Relaxed surfaces of PtTe2 (P-3m1)

Miller indices refer to the conventional cell with roughly a = 4.0 Å, c = 5.2 Å. A slab's termination, or an adsorbate's site, needn't be the most stable one. Unless it was free, the lattice is the bulk crystal's, which may come from another functional.

A (0001) slab (2 Pt and 4 Te atoms), relaxed in r2SCAN+rVV10:
6
Lattice="4.0412 0 0 -2.0206 3.4998 0 0 0 22.2853" pbc="T T F"
Te 2.021 1.167 7.116
Pt 0 0 8.502
Te 0 2.333 9.842
Te 2.021 1.167 12.443
Pt 0 0 13.783
Te 0 2.333 15.169

A (0001) slab with H added as an adsorbate (1 H, 6 Pt and 12 Te atoms), relaxed in r2SCAN+rVV10 with the first 9 atoms held:
19
Lattice="0 6.9995 0 -6.0618 3.4998 0 0 0 22.2853" pbc="T T F"
Te -2.021 1.167 5.866
Te -4.041 4.666 5.866
Te 0 4.666 5.866
Pt 0 0 7.252
Pt -2.021 3.5 7.252
Pt -4.041 7 7.252
Te -4.041 2.333 8.592
Te 0 2.333 8.592
Te -2.021 5.833 8.592
Te 0 4.713 11.074
Te -1.973 1.309 11.284
Te -4.088 4.809 11.284
Pt 0 0.026 12.532
Pt -2.028 3.694 12.567
Pt -4.033 7.194 12.567
H 0 1.251 13.611
Te -4.037 2.483 13.94
Te -2.025 5.982 13.94
Te 0 3.19 14.262

A (0001) slab with H added as an adsorbate (1 H, 6 Pt and 12 Te atoms), relaxed in r2SCAN+rVV10 with the first 9 atoms held:
19
Lattice="0 6.9995 0 -6.0618 3.4998 0 0 0 22.2853" pbc="T T F"
Te -2.021 1.167 5.866
Te -4.041 4.666 5.866
Te 0 4.666 5.866
Pt 0 0 7.252
Pt -2.021 3.5 7.252
Pt -4.041 7 7.252
Te -4.041 2.333 8.592
Te 0 2.333 8.592
Te -2.021 5.833 8.592
Te 0 4.533 11.095
Te -1.988 1.161 11.271
Te -4.074 4.661 11.271
Pt 0 6.92 12.484
Pt -2.021 3.538 12.579
Pt -4.04 7.038 12.579
Te -4.065 2.391 13.913
Te -1.997 5.891 13.913
Te 0 2.655 14.155
H 0 4.121 15.058

A (0001) slab (6 Pt and 12 Te atoms), relaxed in r2SCAN+rVV10 with the first 9 atoms held:
18
Lattice="0 6.9995 0 -6.0618 3.4998 0 0 0 22.2853" pbc="T T F"
Te -2.021 1.167 5.866
Te -4.041 4.666 5.866
Te 0 4.666 5.866
Pt 0 0 7.252
Pt -2.021 3.5 7.252
Pt -4.041 7 7.252
Te -4.041 2.333 8.592
Te 0 2.333 8.592
Te -2.021 5.833 8.592
Te -4.041 4.665 11.198
Te 0 4.665 11.198
Te -2.021 8.165 11.198
Pt -2.02 3.498 12.537
Pt -4.041 6.998 12.537
Pt 0 6.998 12.537
Te 0 2.331 13.925
Te -2.02 5.832 13.925
Te -4.041 9.331 13.925
